Relaxed structures from a DFT study of an O vacancy near the interface of amorphous Al2O3 on amorphous InGa3Zn2O8

They can include metastable forms and reference structures, such as a clean host or a free molecule. Learned potentials proposed many of the starting structures, and made any amorphous part.

A reaction's end (Al52Ga30H2In10O157Zn20), relaxed in HSE06:
271
Lattice="11 0 0 0 11 0 0 0 25.3497" pbc="T T T"
Ga 8.366 3.977 0.232
O 7.853 9.367 0.211
O 0.278 9.906 0.276
In 2.534 3.897 0.398
Zn 3.593 0.67 0.64
O 5.575 7.223 0.622
Zn 7.49 0.294 0.682
Ga 5.537 5.262 0.935
Ga 9.573 9.093 0.919
Ga 3.463 7.355 0.952
O 3.685 5.479 1.088
O 8.945 5.527 1.146
O 5.784 3.191 1.186
In 10.986 6.204 1.236
O 1.528 7.724 1.152
O 8.977 2.893 1.603
O 0.333 1.005 1.732
O 2.978 2.294 1.653
Zn 10.922 2.892 1.653
O 3.28 10.12 1.728
Zn 1.436 9.689 1.886
O 8.97 10.548 2.136
O 6.261 0.357 2.192
O 0.749 4.488 2.33
O 9.88 7.815 2.319
Ga 6.043 2.108 2.607
O 3.938 7.821 2.736
O 5.977 5.546 2.763
Zn 8.304 6.426 2.775
Ga 10.28 0.393 3.129
O 7.243 8.014 3.082
Zn 8.681 3.677 3.296
Ga 5.612 7.314 3.345
Ga 2.83 2.025 3.441
Ga 3.85 9.884 3.442
In 7.285 10.019 3.469
O 0.373 9.852 3.588
O 4.652 2.557 3.847
O 7.277 2.444 3.935
Zn 4.779 4.595 3.9
O 0.938 6.738 3.868
Ga 10.705 8.095 3.961
O 2.872 0.363 4.124
Ga 1.262 4.825 4.069
O 9.996 1.841 4.285
O 8.671 5.249 4.315
Zn 2.792 7.144 4.267
O 5.416 9.734 4.374
O 1.767 2.964 4.561
O 3.099 5.225 4.649
O 2.951 8.919 4.999
O 8.618 10.672 4.953
Zn 1.602 10.349 5.115
Ga 8.294 1.515 5.216
O 5.136 7.213 5.158
Ga 5.47 2.458 5.557
O 5.894 4.265 5.613
O 10.023 8.025 5.632
O 0.515 4.701 5.806
Zn 10.68 2.92 5.879
Ga 4.597 8.842 5.964
O 6.624 1.149 6.102
In 7.79 4.98 6.223
Zn 4.785 5.859 6.427
O 8.738 2.849 6.506
In 2.428 3.86 6.511
Zn 10.74 6.338 6.59
O 4.04 2.446 6.734
In 9.109 9.574 6.713
O 0.585 10.296 6.7
O 4.529 10.432 6.978
O 7.089 9.177 7.234
Ga 6.296 10.816 7.378
O 0.949 2.482 7.453
O 9.185 5.71 7.473
O 1.319 7.066 7.48
O 3.6 5.086 7.734
O 6.295 6.005 7.66
Zn 1.48 0.604 7.784
O 4.214 8.039 7.776
Ga 0.853 8.756 7.791
O 8.865 0.259 8.1
Ga 4.434 1.924 8.445
In 8.044 2.213 8.507
O 10.109 8.841 8.476
O 6.118 1.169 8.693
Zn 2.857 6.69 8.715
Ga 3.857 9.777 8.657
In 6.17 7.822 8.781
O 3.147 0.731 8.876
O 2.038 9.516 8.922
Ga 5.449 4.829 8.962
O 7.124 3.99 9.066
Ga 0.373 2.744 9.231
Zn 8.785 5.128 9.251
O 9.654 3.22 9.549
O 5.476 9.705 9.617
O 0.264 0.873 9.701
O 4.479 3.298 9.654
Ga 9.596 10.949 9.81
O 1.603 3.95 9.873
Ga 9.495 7.912 9.931
O 4.855 6.294 9.972
O 7.777 7.308 9.97
Zn 1.944 0.049 10.374
O 10.066 6.24 10.379
Zn 6.289 0.249 10.567
O 8.219 1.024 10.574
O 2.107 6.9 10.654
Ga 3.08 3.339 10.848
O 9.787 9.478 10.997
In 0.721 5.396 11.223
O 2.986 9.79 11.352
O 2.447 1.735 11.528
In 9.167 2.602 11.702
Zn 7.836 6.313 11.753
Ga 4.432 6.358 11.777
Ga 2.2 8.273 11.917
O 5.328 1.014 12.08
O 10.979 3.556 12.087
O 8.194 4.454 12.15
O 3.577 4.65 12.057
O 6.073 6.908 12.418
Zn 3.699 0.122 12.561
O 10.311 1.056 12.829
Ga 1.093 1.507 12.826
Ga 9.858 9.095 12.856
O 3.499 7.462 12.998
O 8.496 7.844 12.969
O 0.628 8.316 13.004
O 0.678 5.643 13.322
Ga 6.205 1.848 13.426
O 1.997 0.037 13.546
O 8.048 2.097 13.618
Ga 6.739 8.235 13.554
O 6.013 3.656 13.698
Zn 4.142 4.127 13.793
Al 7.837 4.088 13.84
O 6.56 10.027 13.793
Al 0.159 4.056 13.857
O 1.381 2.785 14.052
Al 0.726 7.062 14.299
O 9.722 10.014 14.443
Ga 9.457 0.933 14.588
O 9.542 4.016 14.608
O 7.515 5.601 14.811
Al 3.767 7.504 14.842
O 4.222 5.705 15.031
O 5.532 1.352 15.13
O 5.795 7.608 15.11
O 3.417 9.297 15.124
Al 2.055 10.467 15.191
O 2.117 6.816 15.296
O 10.35 7.28 15.342
Al 6.488 10.831 15.331
O 3.335 3.429 15.53
Al 5.896 5.795 15.642
Al 1.529 2.517 15.829
Al 8.79 6.492 15.75
O 8.081 0.375 15.903
O 10.575 1.903 15.89
O 0.865 4.296 15.88
Al 2.564 5.132 15.865
Al 9.982 8.996 15.949
O 2.347 0.963 16.063
O 8.308 8.217 16.115
O 0.7 9.662 16.059
Al 4.833 2.688 16.191
Al 9.854 3.553 16.385
O 5.86 4.126 16.494
O 5.783 9.79 16.535
Al 6.643 8.22 16.767
Al 4.121 9.348 16.779
O 9.045 5.175 16.945
O 8.162 2.857 16.976
O 4.113 7.632 17.029
O 6.747 6.38 17.188
Al 7.381 4.413 17.364
Al 8.056 1.18 17.488
O 2.654 5.295 17.611
O 2.933 10.189 17.636
O 4.421 1.923 17.685
O 1.649 2.576 17.776
Al 1.176 9.627 17.799
Al 2.785 1.019 17.93
Al 2.923 6.968 18.136
O 10.427 3.475 18.183
O 1.479 7.956 18.239
O 10.277 9.114 18.155
Al 1.27 4.336 18.331
O 6.655 0.571 18.364
O 9.489 0.743 18.43
Al 0.017 1.789 18.492
O 6.949 8.525 18.505
O 1.016 0.239 18.586
O 0.213 5.739 18.594
Al 9.564 5.066 18.949
Al 7.343 6.816 18.947
Al 10.829 7.45 18.953
O 7.573 4.801 19.086
O 9.085 6.856 19.089
Al 5.267 1.497 19.229
Al 9.36 10.199 19.391
H 8.185 2.742 19.545
Al 6.52 9.988 19.548
O 4.76 9.391 19.571
O 3.533 0.9 19.683
H 8.699 2.284 19.813
O 3.554 6.799 19.762
O 6.011 2.928 20.148
O 1.957 4.266 20.073
O 6.048 6.455 20.118
O 0.528 1.923 20.232
Al 0.988 0.167 20.454
Al 6.206 4.709 20.533
Al 4.985 7.862 20.532
O 2.087 9.729 20.558
O 5.95 0.476 20.658
O 9.873 4.707 20.677
O 0.254 7.499 20.679
Al 3.763 10.391 20.65
Al 3.03 5.502 20.814
O 10.421 10.387 20.791
Al 1.373 3.044 21.232
O 6.47 8.808 21.235
O 4.442 4.599 21.396
Al 6.711 1.876 21.477
Al 0.135 5.833 21.52
Al 1.782 8.156 21.514
Al 7.847 9.7 21.747
O 3.71 8.299 21.812
O 1.903 6.289 21.916
O 7.266 4.882 22.029
O 8.358 2.398 22.053
O 1.084 0.41 22.244
O 2.752 2.454 22.239
Al 8.968 4.256 22.168
O 0.507 4.009 22.396
O 3.992 10.947 22.426
Al 4.215 3.363 22.64
Al 10.716 10.2 22.602
O 9.205 9.076 22.71
O 7.27 0.114 22.843
O 5.708 2.43 22.841
O 9.866 6.05 22.75
Al 2.559 0.825 23.008
O 0.906 8.846 23.027
O 5.102 6.469 23.3
Al 6.642 5.786 23.422
Al 4.276 7.961 23.429
Al 5.494 10.858 23.422
Al 8.537 1.369 23.494
Al 9.331 7.492 23.529
O 10.047 0.495 23.888
O 9.335 3.829 23.973
O 7.652 7.136 23.982
O 5.509 9.169 23.989
Al 0.099 3.99 24.074
O 4.112 3.476 24.4
O 2.971 8.061 24.601
O 2.15 0.555 24.665
Al 5.763 2.582 24.764
O 6.687 4.629 24.826
Al 1.129 8.409 24.77
O 5.185 0.84 24.867
O 7.579 1.92 24.88
O 0.983 5.171 25.01
O 10.34 7.722 24.974
Al 6.646 8.224 24.987
O 0.579 2.611 25.066
Al 0.449 0.765 25.222

A reaction's end (Al52Ga30H2In10O157Zn20), relaxed in HSE06:
271
Lattice="11 0 0 0 11 0 0 0 25.3497" pbc="T T T"
Ga 8.33 3.85 0.197
O 7.822 9.336 0.233
O 0.246 9.855 0.292
In 2.492 3.894 0.399
O 5.54 7.169 0.634
Zn 7.551 0.328 0.668
Zn 3.483 0.703 0.677
Ga 9.547 9.063 0.919
Ga 5.511 5.227 0.951
Ga 3.396 7.305 0.979
O 3.653 5.444 1.141
O 5.75 3.195 1.197
O 8.887 5.429 1.155
In 10.92 6.16 1.227
O 1.482 7.683 1.173
O 8.964 2.809 1.607
O 0.326 0.975 1.733
O 2.917 2.315 1.685
Zn 10.912 2.862 1.658
O 3.24 10.12 1.737
Zn 1.408 9.639 1.886
O 8.96 10.528 2.127
O 6.281 0.361 2.163
O 9.837 7.774 2.322
O 0.691 4.477 2.354
Ga 6.027 2.095 2.601
Zn 8.249 6.405 2.745
O 3.902 7.814 2.743
O 5.96 5.535 2.778
Ga 10.268 0.369 3.121
O 7.206 8.005 3.068
Zn 8.652 3.696 3.242
Ga 5.578 7.304 3.338
Ga 3.817 9.883 3.445
In 7.261 10.01 3.443
Ga 2.802 2.023 3.467
O 0.344 9.82 3.588
O 4.633 2.544 3.848
O 7.258 2.458 3.931
Zn 4.746 4.581 3.889
O 0.919 6.732 3.911
Ga 10.668 8.069 3.957
O 2.843 0.359 4.14
Ga 1.232 4.825 4.08
O 10.001 1.806 4.289
O 8.67 5.247 4.292
Zn 2.773 7.14 4.29
O 5.391 9.748 4.367
O 1.738 2.961 4.587
O 3.079 5.215 4.655
O 8.584 10.667 4.936
O 2.93 8.919 5.012
Zn 1.564 10.333 5.104
Ga 8.292 1.519 5.19
O 5.114 7.223 5.157
Ga 5.473 2.467 5.547
O 5.891 4.274 5.606
O 10.004 8.026 5.639
O 0.504 4.699 5.827
Zn 10.701 2.894 5.854
Ga 4.581 8.854 5.96
O 6.629 1.165 6.103
In 7.803 4.976 6.192
Zn 4.797 5.854 6.416
O 8.742 2.86 6.482
In 2.426 3.871 6.517
Zn 10.734 6.342 6.583
O 4.045 2.458 6.732
In 9.105 9.589 6.695
O 0.563 10.307 6.7
O 4.528 10.442 6.98
O 7.091 9.186 7.238
Ga 6.298 10.826 7.36
O 0.96 2.473 7.45
O 9.169 5.732 7.462
O 1.293 7.082 7.498
O 3.601 5.103 7.729
O 6.301 6.01 7.656
Zn 1.507 0.601 7.771
O 4.21 8.053 7.782
Ga 0.839 8.776 7.793
O 8.873 0.277 8.072
Ga 4.449 1.933 8.438
In 8.05 2.22 8.469
O 10.099 8.897 8.501
O 6.13 1.171 8.687
Zn 2.864 6.711 8.686
Ga 3.863 9.79 8.664
In 6.176 7.83 8.771
O 3.162 0.748 8.889
O 2.035 9.552 8.903
Ga 5.466 4.84 8.954
O 7.134 3.989 9.076
Ga 0.378 2.746 9.219
Zn 8.789 5.126 9.229
O 9.655 3.219 9.524
O 4.497 3.313 9.642
O 5.478 9.703 9.626
O 0.268 0.882 9.708
O 1.617 3.966 9.84
Ga 9.617 10.926 9.769
Ga 9.493 7.927 9.936
O 4.878 6.303 9.97
O 7.777 7.329 9.978
Zn 1.94 0.069 10.372
O 10.06 6.246 10.365
Zn 6.316 0.24 10.549
O 8.239 0.997 10.559
O 2.109 6.931 10.623
Ga 3.096 3.368 10.824
O 9.81 9.483 11.008
In 0.742 5.425 11.165
O 2.993 9.809 11.336
O 2.467 1.778 11.531
In 9.158 2.575 11.664
Zn 7.873 6.306 11.744
Ga 4.479 6.364 11.772
Ga 2.227 8.283 11.9
O 10.99 3.541 11.992
O 3.591 4.671 12.046
O 5.363 1.024 12.059
O 8.246 4.45 12.158
O 6.115 6.894 12.429
Zn 3.726 0.154 12.515
Ga 1.124 1.564 12.833
O 10.344 1.097 12.853
Ga 9.889 9.096 12.861
O 3.53 7.468 12.974
O 8.54 7.832 12.969
O 0.666 8.32 13.001
O 0.653 5.641 13.284
Ga 6.229 1.854 13.41
O 2.037 0.093 13.519
O 8.071 2.108 13.616
Ga 6.787 8.23 13.554
O 6.034 3.661 13.683
Al 0.09 4.052 13.705
Zn 4.166 4.143 13.776
Al 7.858 4.082 13.839
O 6.614 10.027 13.773
O 1.335 2.868 14.079
Al 0.753 7.051 14.279
O 9.761 10.015 14.45
Ga 9.496 0.935 14.596
O 9.583 4.024 14.617
O 7.546 5.598 14.804
Al 3.8 7.502 14.818
O 4.264 5.709 15.024
O 5.567 1.352 15.114
O 5.825 7.613 15.101
O 3.461 9.307 15.083
Al 2.106 10.486 15.141
O 2.151 6.788 15.262
O 10.389 7.263 15.335
Al 6.534 10.834 15.305
O 3.367 3.43 15.508
Al 5.933 5.802 15.639
Al 8.824 6.485 15.74
Al 1.532 2.524 15.848
O 8.114 0.387 15.9
O 10.604 1.906 15.905
Al 2.629 5.132 15.889
O 2.377 0.973 16.04
Al 10.035 8.976 15.952
O 0.786 9.639 15.991
O 0.946 4.283 16.127
O 8.334 8.205 16.083
Al 4.87 2.695 16.169
Al 9.884 3.555 16.405
O 5.89 4.133 16.485
O 5.829 9.798 16.512
Al 4.168 9.364 16.73
Al 6.681 8.222 16.759
O 9.062 5.172 16.943
O 8.173 2.868 16.983
O 4.14 7.657 17.013
O 6.767 6.386 17.192
Al 7.399 4.423 17.379
Al 8.056 1.197 17.48
O 2.753 5.317 17.632
O 3 10.21 17.616
O 4.469 1.929 17.665
Al 1.271 9.619 17.716
O 1.687 2.524 17.812
Al 2.849 1.032 17.917
O 10.3 9.08 17.955
O 10.433 3.462 18.202
Al 1.278 4.352 18.199
Al 2.985 6.989 18.151
O 1.526 7.971 18.235
O 6.68 0.555 18.365
O 9.497 0.821 18.43
Al 0.061 1.803 18.503
O 0.222 5.743 18.513
O 6.974 8.539 18.494
O 0.989 0.171 18.568
Al 9.589 5.067 18.948
Al 10.882 7.421 18.925
Al 7.379 6.837 18.957
O 7.599 4.824 19.095
O 9.124 6.88 19.081
Al 5.318 1.5 19.214
Al 9.635 10.225 19.17
O 4.786 9.39 19.616
Al 6.515 9.975 19.558
O 3.599 0.892 19.669
O 3.588 6.821 19.782
H 8.213 10.095 19.901
O 1.916 4.295 20.038
O 6.052 2.949 20.096
O 6.09 6.494 20.146
O 0.559 1.865 20.23
Al 1.012 0.105 20.448
Al 6.216 4.729 20.524
O 0.32 7.439 20.641
Al 5.011 7.871 20.573
O 2.158 9.731 20.589
O 10.544 10.136 20.636
O 6.034 0.494 20.676
O 9.89 4.687 20.665
Al 3.805 10.41 20.688
Al 3.021 5.501 20.79
Al 1.356 3.057 21.192
O 6.63 8.921 21.184
O 4.427 4.577 21.352
Al 6.661 1.957 21.478
Al 0.166 5.803 21.527
Al 1.789 8.154 21.534
H 8.886 0.129 21.815
O 3.759 8.305 21.846
O 1.94 6.284 21.943
O 8.299 2.425 22.033
O 7.258 4.893 22.02
Al 7.813 9.844 22.058
O 0.978 0.38 22.235
O 2.708 2.432 22.215
Al 8.957 4.26 22.158
O 0.522 4.011 22.391
Al 10.595 10.179 22.541
O 3.945 10.964 22.459
Al 4.153 3.377 22.635
O 9.861 6.03 22.721
O 5.657 2.481 22.835
O 9.182 8.989 22.769
Al 2.464 0.811 22.999
O 0.868 8.831 23.016
O 7.056 0.069 23.14
O 5.077 6.42 23.283
Al 8.494 1.267 23.411
Al 6.617 5.744 23.435
Al 4.233 7.89 23.471
Al 9.298 7.419 23.555
Al 5.341 10.829 23.584
O 10.001 0.471 23.987
O 9.329 3.853 23.954
O 7.614 7.095 24.013
Al 0.084 3.971 24.067
O 5.422 9.117 24.066
O 4.053 3.508 24.392
O 2.912 7.99 24.613
O 2.087 0.527 24.657
O 7.572 1.961 24.846
Al 5.724 2.615 24.752
O 6.639 4.576 24.813
Al 1.078 8.374 24.762
O 5.069 0.91 24.931
O 0.953 5.162 25.009
O 10.309 7.66 24.991
Al 6.612 8.189 25.028
O 0.562 2.6 25.072
Al 0.389 0.733 25.226

A reaction's end (Al52Ga30In10O157Zn20), relaxed in HSE06:
269
Lattice="11 0 0 0 11 0 0 0 25.3497" pbc="T T T"
Ga 8.37 3.951 0.218
O 7.861 9.367 0.209
O 0.288 9.909 0.274
In 2.542 3.892 0.385
Zn 3.613 0.671 0.644
O 5.584 7.216 0.611
Zn 7.494 0.297 0.66
Ga 5.547 5.256 0.929
Ga 3.474 7.349 0.949
Ga 9.582 9.094 0.917
O 3.694 5.473 1.08
O 8.952 5.51 1.125
O 5.803 3.19 1.18
In 10.991 6.202 1.234
O 1.539 7.722 1.152
O 8.988 2.879 1.596
O 0.348 1.008 1.734
O 2.994 2.299 1.652
Zn 10.933 2.894 1.652
O 3.292 10.121 1.73
Zn 1.448 9.689 1.884
O 8.983 10.546 2.132
O 6.275 0.358 2.181
O 0.748 4.491 2.335
O 9.884 7.808 2.317
Ga 6.053 2.106 2.604
O 3.949 7.816 2.732
O 5.985 5.543 2.757
Zn 8.307 6.415 2.757
Ga 10.291 0.393 3.126
O 7.252 8.009 3.073
Zn 8.691 3.668 3.288
Ga 5.621 7.311 3.343
Ga 2.837 2.026 3.438
Ga 3.86 9.887 3.443
In 7.295 10.016 3.456
O 0.381 9.849 3.585
O 4.66 2.555 3.845
O 7.285 2.44 3.934
Zn 4.785 4.593 3.895
O 0.946 6.74 3.871
Ga 10.709 8.092 3.959
O 2.878 0.364 4.124
Ga 1.268 4.828 4.069
O 10.002 1.837 4.286
O 8.677 5.244 4.302
Zn 2.801 7.146 4.26
O 5.428 9.736 4.371
O 1.775 2.966 4.56
O 3.108 5.227 4.647
O 2.964 8.919 4.995
O 8.618 10.669 4.953
Zn 1.61 10.345 5.114
Ga 8.299 1.511 5.215
O 5.15 7.213 5.157
Ga 5.474 2.458 5.557
O 5.899 4.265 5.609
O 10.027 8.023 5.63
O 0.521 4.702 5.807
Zn 10.682 2.922 5.878
Ga 4.61 8.842 5.961
O 6.63 1.153 6.109
In 7.796 4.979 6.211
Zn 4.789 5.858 6.424
O 8.742 2.849 6.504
In 2.432 3.86 6.511
Zn 10.745 6.338 6.592
O 4.044 2.447 6.734
In 9.107 9.569 6.71
O 0.595 10.293 6.7
O 4.534 10.432 6.977
O 7.088 9.174 7.236
Ga 6.3 10.817 7.381
O 0.95 2.485 7.454
O 9.184 5.71 7.467
O 1.32 7.064 7.49
O 3.605 5.085 7.734
O 6.296 6.002 7.661
Zn 1.477 0.607 7.784
O 4.217 8.038 7.772
Ga 0.857 8.756 7.795
O 8.86 0.257 8.098
Ga 4.432 1.923 8.447
In 8.041 2.214 8.504
O 10.109 8.84 8.472
O 6.116 1.167 8.697
Zn 2.864 6.69 8.717
Ga 3.858 9.775 8.653
In 6.168 7.818 8.783
O 3.145 0.729 8.876
O 2.042 9.508 8.932
Ga 5.446 4.827 8.963
O 7.121 3.988 9.073
Ga 0.37 2.745 9.232
Zn 8.78 5.131 9.248
O 9.65 3.219 9.548
O 5.473 9.702 9.621
O 0.263 0.871 9.697
O 4.475 3.295 9.658
Ga 9.592 10.951 9.807
O 1.602 3.948 9.877
Ga 9.494 7.907 9.924
O 4.85 6.292 9.973
O 7.778 7.295 9.968
Zn 1.944 0.049 10.376
O 10.077 6.239 10.366
Zn 6.281 0.249 10.572
O 8.215 1.024 10.575
O 2.127 6.895 10.671
Ga 3.078 3.335 10.855
O 9.779 9.475 10.99
In 0.724 5.397 11.224
O 2.977 9.794 11.367
O 2.441 1.734 11.538
In 9.158 2.604 11.701
Zn 7.812 6.312 11.756
Ga 4.408 6.364 11.777
Ga 2.195 8.277 11.931
O 5.322 1.008 12.091
O 10.968 3.562 12.084
O 3.57 4.649 12.064
O 8.182 4.455 12.156
O 6.053 6.918 12.418
Zn 3.69 0.121 12.579
O 10.304 1.065 12.83
Ga 1.088 1.506 12.839
Ga 9.843 9.091 12.845
O 3.487 7.464 13.017
O 8.478 7.846 12.965
O 0.615 8.313 13.003
O 0.673 5.639 13.325
Ga 6.196 1.841 13.44
O 1.986 0.038 13.565
O 8.04 2.093 13.627
Ga 6.722 8.237 13.561
O 6.004 3.651 13.709
Zn 4.136 4.134 13.802
Al 7.825 4.088 13.847
O 6.553 10.029 13.814
Al 0.14 4.055 13.85
O 1.361 2.789 14.064
Al 0.717 7.059 14.299
O 9.704 10.02 14.424
Ga 9.444 0.941 14.589
O 9.531 4.017 14.613
O 7.502 5.603 14.815
Al 3.755 7.507 14.865
O 4.213 5.706 15.045
O 5.53 1.353 15.148
O 5.787 7.608 15.122
O 3.397 9.3 15.144
Al 2.036 10.469 15.213
O 2.102 6.813 15.305
O 10.332 7.283 15.329
Al 6.484 10.83 15.354
O 3.323 3.43 15.536
Al 5.887 5.793 15.657
Al 1.501 2.517 15.844
Al 8.778 6.49 15.756
O 8.085 0.363 15.928
O 10.557 1.903 15.895
O 0.847 4.294 15.906
Al 2.551 5.129 15.874
Al 9.96 9.001 15.917
O 2.326 0.969 16.077
O 8.299 8.219 16.121
O 0.665 9.671 16.075
Al 4.821 2.69 16.203
Al 9.848 3.556 16.395
O 5.853 4.126 16.509
O 5.766 9.788 16.549
Al 6.632 8.22 16.776
Al 4.102 9.354 16.802
O 9.037 5.175 16.949
O 8.154 2.855 16.984
O 4.095 7.634 17.031
O 6.744 6.379 17.2
Al 7.378 4.404 17.381
Al 8.044 1.185 17.507
O 2.647 5.299 17.618
O 2.9 10.195 17.645
O 4.404 1.923 17.694
O 1.627 2.581 17.795
Al 1.139 9.636 17.821
Al 2.76 1.026 17.945
Al 2.907 6.973 18.142
O 10.403 3.481 18.207
O 1.462 7.962 18.247
O 10.268 9.142 18.215
Al 1.263 4.344 18.337
O 6.642 0.562 18.369
O 9.433 0.819 18.534
O 6.947 8.523 18.512
O 0.985 0.252 18.604
Al 10.991 1.811 18.551
O 0.207 5.746 18.602
Al 9.561 5.065 18.962
Al 7.343 6.817 18.954
Al 10.819 7.458 18.977
O 7.591 4.785 19.1
O 9.081 6.856 19.104
Al 5.26 1.488 19.229
Al 9.35 10.231 19.433
O 4.751 9.379 19.562
Al 6.51 9.979 19.553
O 3.519 0.898 19.691
O 3.557 6.799 19.761
O 6.067 2.898 20.129
O 1.966 4.271 20.075
O 6.052 6.441 20.121
O 0.541 1.927 20.268
Al 0.992 0.169 20.476
Al 6.233 4.686 20.522
Al 4.987 7.853 20.529
O 2.087 9.728 20.564
O 5.916 0.452 20.657
O 9.888 4.705 20.686
O 0.256 7.49 20.701
Al 3.77 10.387 20.656
Al 3.047 5.499 20.814
O 10.422 10.399 20.823
Al 1.401 3.051 21.242
O 6.472 8.806 21.231
O 4.46 4.577 21.375
Al 6.721 1.837 21.467
Al 0.153 5.821 21.539
Al 1.788 8.154 21.521
Al 7.853 9.695 21.747
O 3.719 8.304 21.81
O 1.926 6.289 21.921
O 8.38 2.384 21.973
O 7.277 4.873 22.026
Al 8.967 4.231 22.146
O 2.77 2.447 22.244
O 1.097 0.4 22.266
O 0.542 4.022 22.402
O 3.997 10.941 22.436
Al 4.235 3.355 22.632
Al 10.72 10.199 22.621
O 9.206 9.071 22.722
O 7.279 0.136 22.821
O 5.726 2.422 22.83
O 9.886 6.03 22.779
Al 2.572 0.823 23.02
O 0.911 8.84 23.035
O 5.109 6.466 23.283
Al 6.65 5.784 23.413
Al 4.288 7.961 23.426
Al 5.506 10.86 23.418
Al 8.567 1.408 23.467
Al 9.342 7.483 23.533
O 10.053 0.505 23.891
O 9.339 3.766 23.943
O 7.66 7.131 23.978
O 5.525 9.169 23.983
Al 0.101 3.993 24.068
O 4.129 3.474 24.392
O 2.984 8.06 24.601
O 2.166 0.562 24.677
Al 5.777 2.584 24.755
O 6.695 4.622 24.813
Al 1.14 8.407 24.774
O 5.206 0.84 24.867
O 7.592 1.931 24.86
O 0.985 5.17 25.011
O 10.347 7.722 24.98
Al 6.658 8.222 24.983
O 0.592 2.616 25.065
Al 0.462 0.769 25.224
